Relaxed structures from a DFT study of interstitial H in amorphous In-Ga-Zn oxide (In:Ga:Zn = 10:1:1)

They can include metastable forms and reference structures, such as a clean host or a free molecule. Learned potentials proposed many of the starting structures, and made any amorphous part.

A periodic cell (Ga6HIn60O105Zn6, charge +1), relaxed in r2SCAN:
178
Lattice="13.3122 0 0 0 13.3122 0 0 0 13.3122" pbc="T T T"
O 5.123 6.315 0.031
In 11.92 8.842 0.239
In 2.246 2.732 0.426
Zn 7.092 5.994 0.478
O 2.921 0.691 0.625
O 9.937 8.149 0.731
In 10.008 3.66 0.801
In 7.551 12.595 0.794
O 6.437 4.119 0.891
O 9.078 5.559 0.854
O 1.132 11.594 0.865
In 7.974 8.859 0.964
O 5.798 9.246 0.986
O 6.24 0.946 1.086
O 11.015 1.726 1.093
O 3.66 4.13 1.086
Zn 12.954 1.963 1.22
In 2.753 6.085 1.174
O 3.323 8.113 1.2
Zn 5.084 11.037 1.222
In 12.353 12.185 1.215
Ga 7.313 2.506 1.353
In 2 9.748 1.433
O 11.829 4.669 1.555
O 8.22 10.764 1.571
O 12.436 7.443 1.752
O 11.973 10.271 1.795
In 10.643 6.505 1.97
O 0.19 0.339 2.152
O 7.122 7.26 2.239
O 3.453 11.119 2.184
O 1.26 2.832 2.307
O 8.856 2.904 2.476
In 5.063 7.961 2.508
In 2.222 12.916 2.534
In 5.304 4.332 2.738
O 8.152 13.296 2.753
O 1.484 5.879 2.877
In 9.973 1.142 2.954
O 4.215 6.146 3.013
O 11.082 12.648 3.047
O 6.372 2.544 3.108
O 5.923 11.739 3.079
In 13.148 4.14 3.216
O 1.434 9.088 3.373
In 5.922 0.54 3.51
In 0.124 7.513 3.518
O 3.824 0.594 3.612
In 8.015 11.303 3.562
Ga 7.853 6.472 3.719
O 9.67 6.349 3.77
In 11.348 10.506 3.771
O 11.82 2.404 3.901
O 9.421 9.781 4.134
In 12.709 0.376 4.229
In 2.526 2.367 4.15
O 3.931 3.86 4.224
O 6.915 4.96 4.201
Ga 2.795 5.354 4.181
In 4.307 10.944 4.205
O 4.852 8.948 4.31
O 12.481 5.826 4.427
O 1.398 0.69 4.498
O 2.338 11.557 4.545
In 7.811 2.929 4.67
O 1.304 4.023 4.809
O 12.292 8.881 4.818
O 12.768 11.619 4.931
O 9.363 1.337 4.982
In 0.977 10.079 5.215
O 7.422 7.376 5.285
O 6.571 1.14 5.487
In 10.657 5.608 5.476
O 7.658 11.518 5.552
O 2.666 6.308 5.74
O 9.413 3.948 5.811
In 8.776 8.823 5.846
In 2.802 13.14 5.855
In 11.066 2.43 5.974
In 4.141 7.989 6.019
O 3.227 1.815 6.241
In 0.555 5.395 6.213
O 4.633 11.78 6.172
O 12.276 0.746 6.293
In 6.737 5.652 6.365
In 8.677 13.247 6.397
O 2.571 9.317 6.492
O 6.886 3.543 6.631
O 10.159 7.341 6.635
O 11.941 4.345 6.697
In 5.232 2.252 6.803
O 0.296 7.352 6.832
In 11.943 8.54 6.967
O 10.267 11.86 6.981
In 12.361 12.052 7.046
O 5.032 6.452 7.053
O 0.083 10.147 7.216
In 6.486 10.864 7.212
Zn 2.242 2.852 7.63
Zn 3.413 5.422 7.576
O 5.086 9.269 7.582
O 8.129 9.539 7.642
O 9.788 1.625 7.655
O 2.139 12.405 7.727
In 3.564 10.848 7.819
In 8.657 3.412 7.903
O 1.204 4.446 7.933
O 4.088 3.683 7.993
O 8.008 5.532 8.071
O 7.601 12.535 8.062
In 1.477 8.439 8.161
In 9.547 10.78 8.627
O 5.379 1.412 8.727
In 9.767 6.468 8.666
O 11.141 9.43 8.7
O 2.823 6.818 8.811
In 12.462 4.508 8.858
O 11.819 6.597 8.891
O 5.225 11.668 9.116
O 12.649 12.81 9.05
Ga 6.27 13.226 9.15
In 11.119 1.055 9.21
O 10.253 4.341 9.151
O 2.274 1.887 9.327
O 12.616 2.488 9.448
In 4.529 8.047 9.42
O 2.917 9.628 9.37
In 1.446 13.219 9.508
O 6.403 7.196 9.69
O 7.786 3.189 9.828
In 4.199 2.725 9.986
In 6.874 5.195 9.959
O 10.216 12.423 10.047
O 0.623 8.095 10.142
O 9.506 7.676 10.361
In 11.778 8.17 10.351
O 8.274 10.546 10.356
O 4.985 4.669 10.567
In 7.567 8.616 10.644
O 0.332 4.809 10.691
In 1.805 6.289 10.725
O 7.159 0.09 10.767
O 9.996 1.875 10.819
Ga 9.612 3.753 10.828
In 0.899 2.686 10.881
O 0.997 11.372 10.882
In 12.174 11.688 10.908
Ga 8.583 12.235 10.98
O 5.559 9.303 11.069
In 4.795 11.219 11.188
O 3.249 7.688 11.305
In 1.842 9.464 11.255
O 3.69 12.996 11.312
O 0.898 0.654 11.398
Zn 7.398 1.998 11.351
O 8.419 5.143 11.385
O 11.725 9.817 11.68
O 5.479 2.291 11.818
O 2.891 3.26 11.763
O 10.826 4.218 12.222
O 11.714 6.97 12.224
In 9.592 6.63 12.302
O 3.293 10.368 12.533
In 1.958 12.526 12.494
In 10.307 0.93 12.608
In 4.853 4.285 12.608
O 7.649 7.684 12.579
O 11.875 12.843 12.638
In 12.75 5.08 12.747
In 4.646 8.291 12.732
O 9.026 12.602 12.711
In 4.808 0.63 12.87
O 1.348 6.095 12.92
O 0.261 3.041 13.002
O 5.783 11.985 13.001
O 8.464 2.262 13.105
H 0.986 7.795 13.146
O 0.829 8.783 13.15

A periodic cell (Ga6HIn60O105Zn6, charge +1), relaxed in HSE06:
178
Lattice="13.3122 0 0 0 13.3122 0 0 0 13.3122" pbc="T T T"
In 11.906 8.849 0.242
In 2.242 2.752 0.424
Zn 7.09 5.995 0.479
O 2.905 0.719 0.614
O 9.93 8.157 0.743
In 10.016 3.655 0.795
O 9.09 5.558 0.831
In 7.556 12.598 0.786
O 6.424 4.117 0.887
O 1.148 11.601 0.855
In 7.966 8.85 0.98
O 5.786 9.217 0.999
O 6.246 0.942 1.081
O 11.015 1.718 1.088
O 3.64 4.159 1.06
Zn 12.952 1.971 1.23
In 2.721 6.088 1.174
O 3.312 8.096 1.212
In 12.368 12.196 1.226
Ga 7.32 2.507 1.343
Zn 5.116 11.022 1.258
In 2.016 9.754 1.421
O 11.829 4.672 1.558
O 8.147 10.753 1.593
O 12.405 7.464 1.763
O 11.939 10.296 1.779
In 10.636 6.499 1.954
O 0.213 0.332 2.163
O 3.455 11.121 2.188
O 1.236 2.849 2.3
O 7.123 7.247 2.252
O 8.867 2.899 2.453
In 5.057 7.944 2.512
In 2.231 12.919 2.521
In 5.297 4.322 2.732
O 8.176 13.297 2.718
O 1.482 5.906 2.882
In 9.97 1.152 2.964
O 4.223 6.134 3.001
O 6.384 2.553 3.081
O 5.907 11.776 3.108
O 11.099 12.672 3.051
In 13.138 4.152 3.22
O 1.395 9.119 3.353
In 5.877 0.572 3.496
In 0.114 7.526 3.505
O 3.787 0.629 3.566
In 8.015 11.346 3.569
Ga 7.858 6.435 3.716
O 9.675 6.322 3.755
In 11.358 10.51 3.762
O 11.812 2.398 3.909
In 12.71 0.374 4.23
In 2.496 2.367 4.158
O 3.896 3.852 4.176
O 6.909 4.942 4.218
Ga 2.791 5.36 4.173
O 9.43 9.837 4.171
In 4.301 10.947 4.211
O 4.826 8.948 4.3
O 12.485 5.837 4.43
O 1.383 0.699 4.538
O 2.347 11.574 4.553
In 7.773 2.91 4.698
O 1.293 4.038 4.796
O 12.293 8.883 4.812
O 12.764 11.614 4.925
O 9.327 1.328 4.995
In 0.986 10.095 5.207
O 7.465 7.345 5.285
O 6.47 1.219 5.442
In 10.657 5.587 5.465
O 7.653 11.615 5.535
O 2.668 6.309 5.732
O 9.406 3.937 5.811
In 8.817 8.779 5.827
In 2.79 13.145 5.873
In 11.052 2.427 5.965
In 4.146 8.005 6.026
O 3.224 1.812 6.243
In 0.553 5.397 6.207
O 4.625 11.773 6.174
O 12.232 0.726 6.277
In 6.761 5.646 6.379
In 8.753 13.224 6.441
O 2.573 9.317 6.495
O 10.192 7.319 6.631
O 6.893 3.548 6.673
O 11.936 4.335 6.681
In 5.217 2.268 6.824
O 0.293 7.338 6.869
In 11.964 8.542 6.941
O 5.048 6.455 7.002
O 10.283 11.839 7.027
In 12.36 12.049 7.04
O 0.082 10.156 7.192
In 6.504 10.887 7.17
Zn 2.238 2.851 7.646
Zn 3.434 5.438 7.565
O 5.103 9.29 7.581
O 8.151 9.577 7.568
O 9.804 1.622 7.668
O 2.167 12.408 7.747
In 3.586 10.851 7.835
In 8.668 3.408 7.915
O 1.182 4.441 7.913
O 4.073 3.687 8.002
O 7.562 12.556 8.036
O 8.028 5.537 8.085
In 1.494 8.432 8.157
In 9.575 10.721 8.641
O 5.375 1.421 8.741
In 9.791 6.449 8.68
O 11.151 9.376 8.68
In 12.474 4.491 8.847
O 2.839 6.826 8.813
O 11.823 6.556 8.938
O 12.65 12.803 9.046
O 10.265 4.318 9.143
In 11.138 1.054 9.219
O 5.204 11.676 9.156
Ga 6.252 13.223 9.153
O 2.28 1.879 9.34
O 12.633 2.484 9.446
In 4.527 8.06 9.439
O 2.915 9.621 9.363
In 1.431 13.224 9.499
O 6.392 7.196 9.697
O 7.822 3.192 9.847
In 4.201 2.728 9.995
In 6.905 5.204 9.97
O 10.232 12.391 10.047
O 0.63 8.105 10.136
O 9.498 7.681 10.346
O 8.281 10.528 10.337
In 11.788 8.154 10.352
O 5.042 4.633 10.574
O 7.177 0.081 10.747
O 0.351 4.808 10.685
In 1.786 6.308 10.725
In 7.558 8.608 10.654
O 10.04 1.859 10.83
Ga 9.633 3.738 10.827
In 0.909 2.688 10.881
O 0.995 11.375 10.899
In 12.177 11.685 10.926
Ga 8.591 12.222 10.96
O 5.557 9.296 11.081
In 4.793 11.207 11.22
Zn 7.38 1.99 11.349
O 3.24 7.678 11.301
In 1.842 9.47 11.252
O 0.885 0.656 11.377
O 8.464 5.16 11.361
O 3.681 12.963 11.367
O 11.737 9.803 11.669
O 5.46 2.269 11.832
O 2.893 3.264 11.757
O 10.844 4.187 12.228
O 11.699 6.966 12.229
In 9.59 6.652 12.297
O 3.309 10.301 12.536
In 1.93 12.56 12.493
In 10.301 0.917 12.618
In 4.852 4.288 12.605
O 7.673 7.704 12.581
In 12.747 5.07 12.729
In 4.618 8.291 12.738
O 9.014 12.598 12.696
O 11.866 12.826 12.654
In 4.798 0.623 12.893
O 1.326 6.1 12.921
O 0.274 3.04 12.994
O 5.778 11.983 13.022
O 8.466 2.262 13.094
H 0.973 7.812 13.15
O 0.821 8.794 13.156
O 5.144 6.32 13.305

A periodic cell (Ga6In60O105Zn6), relaxed in r2SCAN:
177
Lattice="13.3122 0 0 0 13.3122 0 0 0 13.3122" pbc="T T T"
In 12.063 8.814 0.213
In 2.228 2.801 0.406
Zn 7.115 6.003 0.467
O 2.911 0.746 0.616
O 9.998 8.166 0.711
In 10.002 3.663 0.806
O 9.088 5.572 0.845
In 7.527 12.583 0.799
O 6.445 4.122 0.889
O 1.178 11.702 0.918
In 8.021 8.866 0.965
O 5.83 9.253 0.991
O 6.233 0.949 1.085
O 10.998 1.722 1.099
O 3.667 4.17 1.078
Zn 12.946 1.958 1.212
In 2.697 6.131 1.167
O 3.347 8.115 1.217
Zn 5.013 11.012 1.153
In 12.363 12.177 1.231
Ga 7.308 2.507 1.353
In 1.948 9.739 1.415
O 11.825 4.658 1.556
O 8.249 10.772 1.573
O 12.467 7.411 1.762
O 12.005 10.261 1.811
In 10.658 6.521 1.955
O 0.148 0.365 2.185
O 7.146 7.271 2.239
O 3.441 11.083 2.193
O 1.257 2.849 2.297
O 8.849 2.905 2.482
In 5.079 7.967 2.511
In 2.212 12.919 2.518
In 5.295 4.339 2.719
O 8.141 13.3 2.752
O 1.487 5.883 2.893
In 9.967 1.137 2.955
O 4.229 6.154 3.028
O 6.359 2.546 3.106
O 5.92 11.742 3.068
O 11.063 12.638 3.063
In 13.144 4.141 3.219
O 1.446 9.086 3.397
In 5.913 0.539 3.495
In 0.131 7.518 3.532
O 3.813 0.589 3.599
In 8.007 11.304 3.56
Ga 7.864 6.467 3.714
O 9.681 6.334 3.755
In 11.348 10.499 3.768
O 11.81 2.41 3.914
In 2.518 2.364 4.137
O 9.416 9.777 4.131
In 12.699 0.375 4.241
O 3.929 3.851 4.211
O 6.92 4.959 4.197
Ga 2.808 5.355 4.179
In 4.305 10.934 4.189
O 4.867 8.943 4.326
O 12.488 5.827 4.438
O 1.392 0.689 4.507
O 2.339 11.552 4.553
In 7.804 2.927 4.663
O 1.303 4.015 4.808
O 12.283 8.875 4.827
O 12.765 11.614 4.938
O 9.353 1.336 4.982
In 0.98 10.076 5.23
O 7.436 7.368 5.283
O 6.56 1.136 5.479
In 10.657 5.603 5.469
O 7.657 11.51 5.551
O 2.666 6.299 5.741
O 9.407 3.949 5.812
In 8.777 8.827 5.846
In 2.807 13.131 5.851
In 11.057 2.429 5.978
In 4.138 7.984 6.03
O 3.232 1.808 6.231
In 0.565 5.397 6.208
O 4.63 11.758 6.174
O 12.258 0.738 6.301
In 6.738 5.646 6.357
In 8.668 13.244 6.394
O 2.567 9.305 6.517
O 6.886 3.537 6.629
O 10.153 7.335 6.625
O 11.939 4.342 6.693
In 5.23 2.25 6.8
O 0.315 7.353 6.838
O 5.03 6.434 7.039
In 11.949 8.521 6.968
O 10.256 11.861 6.982
In 12.351 12.038 7.047
O 0.082 10.142 7.224
In 6.473 10.859 7.208
Zn 2.241 2.841 7.619
Zn 3.407 5.421 7.596
O 5.08 9.259 7.603
O 8.12 9.539 7.64
O 9.776 1.623 7.658
O 2.14 12.396 7.721
In 3.554 10.831 7.834
In 8.653 3.412 7.906
O 1.208 4.436 7.919
O 4.084 3.675 7.992
O 8.003 5.528 8.069
O 7.588 12.533 8.053
In 1.477 8.436 8.2
In 9.545 10.777 8.63
O 5.384 1.415 8.726
In 9.763 6.466 8.658
O 11.129 9.421 8.678
In 12.459 4.505 8.842
O 2.822 6.81 8.836
O 11.816 6.602 8.863
O 12.642 12.789 9.048
O 5.216 11.674 9.116
Ga 6.268 13.226 9.149
In 11.115 1.041 9.209
O 10.251 4.342 9.151
O 2.272 1.867 9.309
O 12.609 2.476 9.415
O 2.906 9.636 9.416
In 4.51 8.051 9.462
In 1.44 13.199 9.503
O 6.398 7.198 9.688
O 7.791 3.196 9.838
In 4.194 2.72 9.986
In 6.878 5.203 9.968
O 10.213 12.423 10.049
O 0.618 8.081 10.156
O 9.507 7.68 10.343
In 11.779 8.166 10.34
O 8.264 10.554 10.348
O 4.988 4.667 10.559
In 7.567 8.619 10.637
O 0.308 4.794 10.658
O 7.163 0.098 10.758
O 9.997 1.87 10.819
Ga 9.614 3.753 10.831
In 1.79 6.284 10.779
In 0.893 2.682 10.855
O 1.014 11.382 10.888
In 12.183 11.671 10.919
Ga 8.581 12.238 10.982
O 5.569 9.307 11.065
In 4.772 11.219 11.177
O 3.249 7.678 11.333
O 3.674 13.007 11.313
O 0.859 0.657 11.371
Zn 7.397 2 11.359
O 8.436 5.161 11.382
In 1.805 9.442 11.359
O 11.667 9.809 11.65
O 2.892 3.229 11.732
O 5.483 2.301 11.821
O 10.828 4.189 12.226
O 11.737 6.938 12.203
In 9.615 6.657 12.298
In 1.936 12.571 12.494
In 10.308 0.926 12.611
In 4.852 4.311 12.604
O 7.691 7.713 12.573
O 3.363 10.357 12.558
In 12.752 5.051 12.737
In 4.649 8.309 12.745
O 9.008 12.613 12.713
O 11.87 12.828 12.652
In 4.791 0.649 12.872
O 1.439 5.794 12.883
O 0.234 2.995 12.98
O 5.774 12 12.989
O 8.462 2.268 13.107
O 0.816 8.998 13.162
O 5.191 6.333 13.306

A periodic cell (Ga6In60O105Zn6), relaxed in HSE06:
177
Lattice="13.3122 0 0 0 13.3122 0 0 0 13.3122" pbc="T T T"
In 12.059 8.821 0.218
In 2.226 2.82 0.403
Zn 7.119 6 0.47
O 2.898 0.777 0.604
O 9.991 8.17 0.725
In 10.008 3.656 0.802
O 9.1 5.568 0.822
In 7.536 12.589 0.789
O 6.429 4.117 0.887
O 1.195 11.716 0.907
In 8.015 8.856 0.983
O 5.817 9.22 1.008
O 6.238 0.944 1.081
O 11 1.715 1.094
O 3.646 4.204 1.051
Zn 12.945 1.968 1.224
In 2.653 6.133 1.162
O 3.337 8.089 1.225
Zn 5.054 10.997 1.199
In 12.378 12.19 1.242
Ga 7.313 2.506 1.343
In 1.968 9.745 1.403
O 11.822 4.659 1.562
O 8.178 10.76 1.593
O 12.438 7.432 1.776
O 11.971 10.288 1.797
In 10.651 6.514 1.941
O 0.173 0.361 2.196
O 3.443 11.084 2.195
O 1.233 2.868 2.289
O 7.148 7.256 2.252
O 8.858 2.898 2.461
In 5.071 7.948 2.516
In 2.222 12.923 2.499
In 5.287 4.33 2.714
O 8.164 13.302 2.716
O 1.486 5.912 2.898
In 9.963 1.146 2.964
O 4.242 6.142 3.026
O 6.369 2.555 3.08
O 5.902 11.777 3.097
O 11.08 12.663 3.068
In 13.133 4.153 3.224
O 1.408 9.116 3.381
O 3.773 0.624 3.548
In 5.867 0.57 3.483
In 0.121 7.531 3.523
In 8.006 11.346 3.564
O 9.686 6.311 3.743
Ga 7.869 6.429 3.712
In 11.356 10.504 3.76
O 11.8 2.404 3.921
In 2.487 2.364 4.145
In 12.7 0.374 4.242
O 3.894 3.843 4.164
O 6.917 4.938 4.215
Ga 2.806 5.363 4.171
O 9.423 9.833 4.168
In 4.297 10.938 4.196
O 4.84 8.944 4.315
O 12.491 5.837 4.443
O 1.375 0.703 4.555
O 2.347 11.571 4.56
In 7.767 2.908 4.69
O 1.291 4.031 4.794
O 12.28 8.877 4.821
O 12.761 11.61 4.932
O 9.317 1.329 4.995
In 0.99 10.094 5.222
O 7.476 7.336 5.283
O 6.464 1.212 5.435
In 10.658 5.583 5.461
O 7.649 11.611 5.531
O 2.667 6.302 5.735
O 9.4 3.938 5.813
In 8.819 8.778 5.827
In 2.792 13.136 5.871
In 11.043 2.426 5.971
In 4.144 8.002 6.037
O 3.232 1.804 6.234
In 0.565 5.4 6.202
O 4.622 11.753 6.175
O 12.214 0.72 6.285
In 6.762 5.64 6.371
In 8.74 13.224 6.437
O 2.569 9.306 6.521
O 10.187 7.312 6.624
O 6.892 3.54 6.67
O 11.934 4.331 6.677
In 5.216 2.263 6.822
O 0.313 7.34 6.876
In 11.971 8.524 6.944
O 5.045 6.438 6.988
O 10.27 11.843 7.029
In 12.349 12.036 7.04
O 0.079 10.153 7.197
In 6.491 10.881 7.162
Zn 2.238 2.838 7.635
Zn 3.43 5.437 7.583
O 5.099 9.283 7.597
O 8.145 9.577 7.563
O 9.789 1.618 7.67
O 2.167 12.397 7.742
In 8.662 3.407 7.919
O 1.186 4.428 7.899
In 3.576 10.833 7.851
O 4.07 3.68 8
O 7.546 12.553 8.027
O 8.021 5.532 8.083
In 1.498 8.425 8.199
In 9.572 10.719 8.641
O 5.378 1.424 8.741
In 9.786 6.447 8.672
O 11.142 9.371 8.661
In 12.469 4.487 8.831
O 2.841 6.815 8.837
O 11.819 6.562 8.908
O 12.642 12.783 9.042
O 10.262 4.319 9.143
In 11.132 1.039 9.217
O 5.19 11.683 9.159
Ga 6.246 13.22 9.153
O 2.276 1.858 9.321
O 12.623 2.471 9.411
O 2.906 9.625 9.409
In 4.508 8.061 9.482
In 1.423 13.202 9.494
O 6.389 7.199 9.694
O 7.827 3.2 9.859
In 4.195 2.725 9.994
In 6.91 5.215 9.981
O 10.23 12.393 10.048
O 0.627 8.087 10.152
O 9.499 7.685 10.327
In 11.791 8.149 10.339
O 8.274 10.538 10.327
O 5.045 4.631 10.566
O 0.324 4.79 10.648
In 7.558 8.614 10.646
O 7.18 0.088 10.739
O 10.037 1.852 10.829
Ga 9.631 3.738 10.83
In 1.773 6.297 10.781
In 0.902 2.685 10.852
O 1.011 11.387 10.902
In 12.185 11.667 10.935
Ga 8.591 12.227 10.961
O 5.568 9.299 11.077
In 4.77 11.206 11.212
O 3.24 7.664 11.332
O 0.846 0.662 11.35
Zn 7.377 1.99 11.356
O 8.48 5.18 11.36
In 1.8 9.445 11.363
O 3.666 12.974 11.37
O 11.685 9.793 11.637
O 2.891 3.245 11.724
O 5.462 2.28 11.834
O 10.842 4.153 12.232
O 11.722 6.933 12.207
In 9.611 6.683 12.293
In 1.907 12.608 12.491
In 10.304 0.914 12.619
In 4.854 4.315 12.601
O 7.716 7.739 12.574
O 3.379 10.289 12.558
In 12.743 5.036 12.715
In 4.629 8.303 12.75
O 8.999 12.609 12.697
O 11.863 12.812 12.665
In 4.782 0.64 12.893
O 1.403 5.816 12.88
O 0.25 2.995 12.973
O 5.77 11.997 13.013
O 8.462 2.267 13.097
O 0.808 9.025 13.17
O 5.221 6.335 13.261

A periodic cell (Ga6HIn60O105Zn6, charge +1), relaxed in r2SCAN:
178
Lattice="13.3122 0 0 0 13.3122 0 0 0 13.3122" pbc="T T T"
In 12.058 8.837 0.209
In 2.236 2.744 0.457
Zn 7.152 5.924 0.515
O 2.954 0.685 0.551
O 9.974 8.175 0.682
In 10.022 3.661 0.81
O 9.085 5.565 0.829
Zn 4.749 10.879 0.752
In 7.988 8.874 0.923
O 5.799 9.242 0.883
O 1.183 11.673 0.852
In 7.453 12.493 0.903
O 6.429 4.054 0.952
O 6.189 0.938 1.138
O 3.652 4.144 1.091
O 3.372 8.092 1.077
O 11.021 1.72 1.165
In 2.69 6.118 1.153
In 12.416 12.197 1.25
Zn 12.959 1.942 1.287
Ga 7.315 2.467 1.383
In 1.923 9.68 1.405
O 11.812 4.683 1.556
O 8.169 10.714 1.692
O 12.453 7.438 1.751
O 12.06 10.274 1.819
In 10.644 6.545 1.936
O 3.48 11 2.139
O 7.118 7.302 2.222
O 0.26 0.333 2.29
O 1.202 2.843 2.329
In 5.037 7.989 2.448
In 2.264 12.809 2.381
O 8.861 2.901 2.505
In 5.255 4.316 2.746
O 8.18 13.247 2.799
O 1.458 5.895 2.861
In 9.952 1.102 3.013
O 4.2 6.154 2.985
O 5.883 11.873 3.147
O 11.125 12.66 3.066
O 6.382 2.53 3.219
In 13.109 4.195 3.212
In 5.672 0.609 3.356
O 1.485 9.067 3.377
O 3.562 0.701 3.516
In 0.129 7.533 3.516
O 9.656 6.342 3.726
Ga 7.842 6.537 3.712
In 7.913 11.292 3.685
In 11.383 10.516 3.771
O 11.787 2.418 3.94
In 2.36 2.373 4.211
O 3.857 3.835 4.199
O 6.907 4.999 4.152
Ga 2.78 5.369 4.157
In 4.323 10.934 4.183
In 12.683 0.345 4.28
O 4.731 8.915 4.25
O 9.49 9.941 4.253
O 12.459 5.874 4.436
O 2.306 11.666 4.427
In 7.943 3.103 4.55
O 1.249 4.091 4.796
O 12.346 8.895 4.816
O 9.216 1.397 5.038
O 12.801 11.61 4.984
O 1.109 0.965 5.1
In 1.029 10.102 5.182
O 7.461 7.327 5.33
O 7.171 10.481 5.43
O 6 0.814 5.498
In 10.647 5.723 5.478
O 2.642 6.329 5.714
O 9.444 4.032 5.823
In 8.626 8.942 5.887
In 2.725 13.176 5.864
H 5.677 13.271 5.859
In 11.106 2.556 5.971
In 4.134 7.971 5.989
O 4.537 11.867 6.13
O 11.665 0.523 6.218
In 0.561 5.449 6.22
O 3.223 1.853 6.259
In 6.728 5.615 6.344
O 6.926 3.431 6.496
O 2.595 9.344 6.47
In 9.33 0.019 6.616
O 10.13 7.419 6.647
O 11.948 4.399 6.706
In 5.16 2.349 6.807
O 0.305 7.374 6.882
In 11.948 8.557 6.936
O 5.012 6.405 6.996
O 10.308 11.539 7.019
In 12.405 11.959 7.096
O 0.149 10.119 7.212
In 6.555 10.736 7.37
Zn 2.222 2.858 7.632
Zn 3.369 5.443 7.594
O 5.053 9.229 7.605
O 2.113 12.377 7.726
O 7.649 12.618 7.718
O 9.879 1.728 7.782
In 3.577 10.856 7.774
In 8.64 3.432 7.91
O 1.224 4.469 7.916
O 8.17 9.42 7.893
O 4.087 3.725 8.034
O 7.972 5.503 8.068
In 1.478 8.503 8.19
In 9.757 6.471 8.643
O 5.442 1.446 8.684
O 11.313 9.422 8.747
O 2.814 6.852 8.819
In 9.652 10.618 8.799
In 12.482 4.53 8.866
O 11.812 6.58 8.891
O 5.38 11.707 8.992
O 12.659 12.821 9.028
Ga 6.434 13.291 8.969
O 10.257 4.346 9.154
In 11.189 1.082 9.347
O 2.293 1.882 9.317
O 12.67 2.502 9.43
In 4.501 8.067 9.414
O 2.939 9.704 9.405
In 1.477 13.208 9.501
O 6.354 7.166 9.723
O 7.801 3.203 9.836
In 4.226 2.682 9.989
In 6.862 5.186 10.002
O 10.252 12.408 10.08
O 0.667 8.089 10.163
O 9.511 7.703 10.313
In 11.842 8.126 10.369
O 8.277 10.575 10.423
In 7.571 8.624 10.548
O 7.279 0.126 10.601
O 4.975 4.632 10.59
O 0.354 4.787 10.668
Ga 9.638 3.771 10.839
In 1.815 6.305 10.768
O 1.012 11.361 10.848
O 9.988 1.866 10.892
In 0.94 2.673 10.896
O 5.569 9.342 11
In 4.822 11.271 11.03
In 12.217 11.668 10.954
Ga 8.617 12.25 11.035
O 3.718 13.057 11.164
Zn 7.472 1.973 11.34
O 3.29 7.714 11.322
O 0.861 0.627 11.368
O 8.452 5.167 11.386
In 1.858 9.451 11.355
O 11.649 9.804 11.656
O 5.568 2.276 11.809
O 2.949 3.122 11.789
O 10.857 4.162 12.233
O 11.73 6.925 12.211
In 9.591 6.703 12.28
In 2.009 12.52 12.421
O 7.649 7.747 12.517
O 3.351 10.577 12.494
In 4.859 4.223 12.627
In 4.838 8.135 12.637
In 10.279 0.91 12.7
In 12.769 5.041 12.73
O 11.846 12.824 12.684
In 4.817 0.641 12.801
O 8.927 12.639 12.781
O 1.455 5.797 12.857
O 5.799 12.027 12.897
O 0.256 2.972 13.013
O 0.823 8.989 13.125
O 8.472 2.263 13.157
O 5.278 6.224 13.287
